Relaxed structures: Fm-3m HoS(100) on Pm-3m Fe4N(100)

1 cell of HoS(100) on 1 of Fe4N(100), with [01-1] along [010]; the film is strained by −1.8% and −1.8% in the plane and +0.5% along its normal. The learned potential PET-MAD placed the film on the substrate, for up to three pairs of terminations. DFT then relaxed up to 6 Å on each side of the interface, with the rest of the substrate held and the rest of the film rigid, and the same atoms of each slab alone.

The interface (16 Fe, 5 Ho, 4 N and 5 S atoms), relaxed in r2SCAN+rVV10:
30
Lattice="3.7894 0 0 0 3.7894 0 0 0 40.32" pbc="T T F"
Fe 1.895 0 6.773
Fe 0 1.895 6.773
N 1.895 1.895 6.773
Fe 0 0 8.668
Fe 1.895 1.895 8.668
Fe 1.895 0 10.562
Fe 0 1.895 10.562
N 1.895 1.895 10.562
Fe 0 0 12.457
Fe 1.895 1.895 12.457
Fe 1.895 0 14.352
Fe 0 1.895 14.352
N 1.895 1.895 14.352
Fe 0 0 16.241
Fe 1.895 1.895 16.24
Fe 0.003 1.89 18.047
N 1.897 1.891 18.13
Fe 1.896 3.785 18.185
Fe 0 3.782 19.889
Fe 1.903 1.874 20.051
S 3.782 1.874 21.858
Ho 1.888 3.768 22.268
Ho 3.781 1.874 24.761
S 1.886 3.769 24.899
S 3.781 1.876 27.557
Ho 1.886 3.77 27.557
S 1.885 3.77 30.274
Ho 3.781 1.875 30.366
Ho 1.886 3.771 32.918
S 3.78 1.877 33.268

The slab of Pm-3m Fe4N(100) alone (16 Fe and 4 N atoms), relaxed in r2SCAN+rVV10:
20
Lattice="3.7894 0 0 0 3.7894 0 0 0 26.88" pbc="T T F"
Fe 1.895 0 6.809
Fe 0 1.895 6.809
N 1.895 1.895 6.809
Fe 0 0 8.703
Fe 1.895 1.895 8.703
Fe 1.895 0 10.598
Fe 0 1.895 10.598
N 1.895 1.895 10.598
Fe 0 0 12.493
Fe 1.895 1.895 12.493
Fe 1.895 0 14.387
Fe 0 1.895 14.387
N 1.895 1.895 14.387
Fe 1.89 1.89 16.273
Fe 3.783 3.783 16.274
N 1.884 1.885 18.17
Fe 3.779 1.88 18.159
Fe 1.88 3.779 18.159
Fe 3.782 3.782 19.781
Fe 1.89 1.89 20.187

The strained slab of Fm-3m HoS(100) alone (5 Ho and 5 S atoms), relaxed in r2SCAN+rVV10:
10
Lattice="3.7894 0 0 0 3.7894 0 0 0 25.6" pbc="T T F"
S 3.786 1.897 7.17
Ho 1.891 0.002 7.56
Ho 3.786 1.896 10.046
S 1.891 0.002 10.133
Ho 1.891 0.001 12.803
S 3.786 1.896 12.803
S 1.89 0.001 15.52
Ho 3.785 1.894 15.611
Ho 1.89 0.001 18.163
S 3.785 1.897 18.514

The interface (16 Fe, 5 Ho, 4 N and 5 S atoms), relaxed in r2SCAN+rVV10:
30
Lattice="3.7894 0 0 0 3.7894 0 0 0 40.32" pbc="T T F"
Fe 0 0 6.793
Fe 1.895 1.895 6.793
Fe 1.895 0 8.688
Fe 0 1.895 8.688
N 1.895 1.895 8.688
Fe 0 0 10.582
Fe 1.895 1.895 10.582
Fe 1.895 0 12.477
Fe 0 1.895 12.477
N 1.895 1.895 12.477
Fe 0 0 14.372
Fe 1.895 1.895 14.372
Fe 1.895 0 16.245
Fe 0 1.895 16.245
N 1.895 1.895 16.227
Fe 0.001 0 17.962
Fe 1.895 1.895 18.097
Fe 0.003 1.893 19.649
Fe 1.897 3.788 19.657
N 1.897 1.894 20.123
Ho 1.896 1.899 22.369
S 0.002 0.005 22.655
S 1.896 1.901 25.26
Ho 0.001 0.006 25.356
S 0.002 0.006 28.049
Ho 1.896 1.901 28.049
S 1.895 1.901 30.766
Ho 0.001 0.005 30.857
Ho 1.895 1.901 33.409
S 0 0.007 33.76

The slab of Pm-3m Fe4N(100) alone (16 Fe and 4 N atoms), relaxed in r2SCAN+rVV10:
20
Lattice="3.7894 0 0 0 3.7894 0 0 0 26.88" pbc="T T F"
Fe 0 0 6.809
Fe 1.895 1.895 6.809
Fe 1.895 0 8.703
Fe 0 1.895 8.703
N 1.895 1.895 8.703
Fe 0 0 10.598
Fe 1.895 1.895 10.598
Fe 1.895 0 12.493
Fe 0 1.895 12.493
N 1.895 1.895 12.493
Fe 0 0 14.387
Fe 1.895 1.895 14.387
Fe 0.033 1.877 16.269
N 1.929 1.873 16.27
Fe 1.928 3.768 16.276
Fe 0.131 3.706 18.101
Fe 2.021 1.807 18.171
Fe 2.153 3.639 19.837
Fe 0.259 1.746 19.9
N 2.151 1.745 20.168
